Relaxed surfaces of CoTc3 (Pmmn)

Miller indices refer to the conventional cell with roughly a = 5.3 Å, b = 4.3 Å, c = 4.6 Å. A slab's termination, or an adsorbate's site, needn't be the most stable one. Unless it was free, the lattice is the bulk crystal's, which may come from another functional.

A (010) slab (12 Co and 36 Tc atoms), relaxed in r2SCAN:
48
Lattice="5.3426 0 0 0 9.2501 0 0 0 25.1175" pbc="T T F"
Co 0 1.522 7.251
Tc 2.671 1.565 7.285
Tc 1.305 3.854 7.303
Tc 4.038 3.854 7.303
Co 0 6.147 7.251
Tc 2.671 6.19 7.285
Tc 1.305 8.479 7.303
Tc 4.038 8.479 7.303
Tc 1.348 0.788 9.321
Tc 3.995 0.788 9.321
Tc 0 3.059 9.324
Co 2.671 3.094 9.291
Tc 1.348 5.413 9.321
Tc 3.995 5.413 9.321
Tc 0 7.684 9.324
Co 2.671 7.719 9.291
Co 0 1.527 11.508
Tc 2.671 1.573 11.508
Tc 1.323 3.845 11.528
Tc 4.02 3.845 11.528
Co 0 6.152 11.508
Tc 2.671 6.198 11.508
Tc 1.323 8.47 11.528
Tc 4.02 8.47 11.528
Tc 1.348 0.78 13.59
Tc 3.994 0.78 13.59
Tc 0 3.052 13.609
Co 2.671 3.098 13.609
Tc 1.348 5.405 13.59
Tc 3.994 5.405 13.59
Tc 0 7.677 13.609
Co 2.671 7.723 13.609
Co 0 1.531 15.827
Tc 2.671 1.566 15.793
Tc 1.324 3.837 15.796
Tc 4.019 3.837 15.796
Co 0 6.156 15.827
Tc 2.671 6.191 15.793
Tc 1.324 8.462 15.796
Tc 4.019 8.462 15.796
Tc 1.366 0.771 17.814
Tc 3.976 0.771 17.814
Tc 0 3.06 17.833
Tc 1.366 5.396 17.814
Tc 3.976 5.396 17.814
Tc 0 7.685 17.833
Co 2.671 3.103 17.867
Co 2.671 7.728 17.867

A (001) slab (8 Co and 24 Tc atoms, net moment 0.6 μB), relaxed in r2SCAN:
32
Lattice="4.271 0 0 0 5.3426 0 0 0 31.4576" pbc="T T F"
Tc 2.135 0 7.298
Co 2.135 2.671 7.398
Tc 0 1.333 8.033
Tc 0 4.01 8.033
Tc 2.135 1.333 9.574
Tc 2.135 4.01 9.574
Co 0 0 10.285
Tc 0 2.671 10.363
Tc 2.135 0 11.85
Co 2.135 2.671 11.897
Tc 0 1.322 12.632
Tc 0 4.021 12.632
Tc 2.135 1.345 14.203
Tc 2.135 3.997 14.203
Co 0 0 14.943
Tc 0 2.671 14.983
Tc 2.135 0 16.475
Co 2.135 2.671 16.515
Tc 0 1.326 17.255
Tc 0 4.017 17.255
Tc 2.135 1.349 18.826
Tc 2.135 3.993 18.826
Co 0 0 19.561
Tc 0 2.671 19.608
Tc 2.135 0 21.094
Co 2.135 2.671 21.173
Tc 0 1.339 21.884
Tc 0 4.004 21.884
Tc 2.135 1.338 23.424
Tc 2.135 4.004 23.424
Co 0 0 24.06
Tc 0 2.671 24.16

A (012) slab (24 Co and 72 Tc atoms), relaxed in r2SCAN:
96
Lattice="5.3426 0 0 0 19.4274 0 0 0 24.9697" pbc="T T F"
Tc 2.671 0.659 7.346
Co 0 0.79 7.263
Tc 1.255 5.59 7.307
Tc 4.088 5.59 7.307
Tc 2.671 10.372 7.346
Co 0 10.504 7.263
Tc 1.255 15.304 7.307
Tc 4.088 15.304 7.307
Tc 0 3.325 7.579
Tc 1.286 8.174 7.627
Tc 4.056 8.174 7.627
Tc 0 13.039 7.579
Tc 1.286 17.888 7.627
Tc 4.056 17.888 7.627
Co 2.671 3.368 7.659
Co 2.671 13.081 7.659
Tc 1.34 1.807 9.242
Tc 4.002 1.807 9.242
Tc 1.34 11.521 9.242
Tc 4.002 11.521 9.242
Co 0 6.662 9.266
Tc 2.671 6.738 9.301
Co 0 16.376 9.266
Tc 2.671 16.452 9.301
Tc 1.336 4.474 9.589
Tc 4.007 4.474 9.589
Tc 0 9.277 9.559
Co 2.671 9.314 9.583
Tc 1.336 14.188 9.589
Tc 4.007 14.188 9.589
Tc 0 18.991 9.559
Co 2.671 19.027 9.583
Co 0 2.922 11.291
Tc 2.671 2.939 11.302
Tc 1.326 7.792 11.302
Tc 4.017 7.792 11.302
Co 0 12.636 11.291
Tc 2.671 12.652 11.302
Tc 1.326 17.506 11.302
Tc 4.017 17.506 11.302
Tc 0 5.535 11.62
Co 2.671 5.562 11.629
Tc 0 15.249 11.62
Co 2.671 15.276 11.629
Tc 1.34 0.709 11.666
Tc 4.003 0.709 11.666
Tc 1.34 10.422 11.666
Tc 4.003 10.422 11.666
Tc 1.332 4.02 13.304
Tc 4.011 4.02 13.304
Co 0 8.88 13.341
Tc 1.332 13.734 13.304
Tc 4.011 13.734 13.304
Co 0 18.594 13.341
Tc 2.671 8.907 13.35
Tc 2.671 18.621 13.35
Tc 0 1.79 13.667
Co 2.671 1.807 13.679
Tc 1.346 6.65 13.668
Tc 3.997 6.65 13.668
Tc 0 11.504 13.667
Co 2.671 11.52 13.679
Tc 1.346 16.364 13.668
Tc 3.997 16.364 13.668
Tc 1.335 0.254 15.38
Tc 4.007 0.254 15.38
Co 0 5.129 15.386
Tc 2.671 5.165 15.41
Tc 1.335 9.968 15.38
Tc 4.007 9.968 15.38
Co 0 14.842 15.386
Tc 2.671 14.879 15.41
Tc 1.331 2.922 15.728
Tc 4.011 2.922 15.728
Tc 0 7.704 15.668
Co 2.671 7.781 15.703
Tc 1.331 12.635 15.728
Tc 4.011 12.635 15.728
Tc 0 17.418 15.668
Co 2.671 17.494 15.703
Co 0 1.361 17.311
Tc 1.385 6.268 17.343
Tc 3.958 6.268 17.343
Co 0 11.075 17.311
Tc 1.385 15.982 17.343
Tc 3.958 15.982 17.343
Tc 2.671 1.403 17.391
Tc 2.671 11.117 17.391
Tc 0 4.07 17.623
Tc 0 13.784 17.623
Co 2.671 3.938 17.707
Tc 1.417 8.852 17.663
Tc 3.926 8.852 17.663
Co 2.671 13.652 17.707
Tc 1.417 18.566 17.663
Tc 3.926 18.566 17.663

A (201) slab (12 Co and 36 Tc atoms, net moment 1.6 μB), relaxed in r2SCAN:
48
Lattice="4.271 0 0 0 10.6822 0 0 0 26.8046" pbc="T T F"
Tc 0 0.007 7.337
Tc 0 2.713 7.329
Co 0 5.345 7.328
Tc 0 7.948 7.308
Tc 2.135 1.281 8.034
Tc 2.135 4.011 7.992
Tc 2.135 6.719 7.994
Co 2.135 9.327 8.023
Co 0 1.359 9.512
Tc 0 3.992 9.522
Tc 0 9.38 9.486
Tc 0 6.668 9.559
Tc 2.135 0.023 10.309
Tc 2.135 2.666 10.308
Co 2.135 5.337 10.309
Tc 2.135 7.98 10.313
Tc 0 0.011 11.859
Tc 0 2.654 11.866
Tc 0 5.358 11.887
Co 0 8.021 11.864
Co 2.135 1.326 12.631
Tc 2.135 3.994 12.647
Tc 2.135 6.704 12.611
Tc 2.135 9.338 12.662
Tc 0 6.691 14.143
Tc 0 1.353 14.158
Co 0 4.021 14.174
Tc 0 9.326 14.194
Tc 2.135 2.694 14.939
Tc 2.135 5.336 14.946
Co 2.135 8.008 14.94
Tc 2.135 10.671 14.918
Co 0 0.011 16.495
Tc 0 2.681 16.497
Tc 0 5.325 16.496
Tc 0 8.05 16.492
Tc 2.135 9.361 17.246
Tc 2.135 1.356 17.283
Co 2.135 3.988 17.292
Tc 2.135 6.649 17.319
Tc 0 1.336 18.812
Tc 0 4.067 18.771
Co 0 6.703 18.781
Tc 0 9.31 18.811
Co 2.135 0.003 19.477
Tc 2.135 2.634 19.475
Tc 2.135 5.34 19.467
Tc 2.135 8.081 19.496
